Relaxed surfaces of LaSrMn2Sn2 (P4mm)

Miller indices refer to the conventional cell with roughly a = 4.6 Å, c = 7.8 Å. A slab's termination, or an adsorbate's site, needn't be the most stable one. Unless it was free, the lattice is the bulk crystal's, which may come from another functional.

A (001) slab (2 La, 4 Mn, 4 Sn and 2 Sr atoms), relaxed in r2SCAN with the first 4 atoms held:
12
Lattice="4.6168 0 0 0 4.6168 0 0 0 28.3174" pbc="T T F"
Sn 0 0 11.911
Sr 2.308 2.308 12.828
La 0 0 15.489
Sn 2.308 2.308 16.263
La 0 0 8.008
Sn 2.308 2.308 8.603
Mn 2.308 0 10.293
Mn 0 2.308 10.293
Mn 2.308 0 17.937
Mn 0 2.308 17.937
Sn 0 0 19.567
Sr 2.308 2.308 20.443
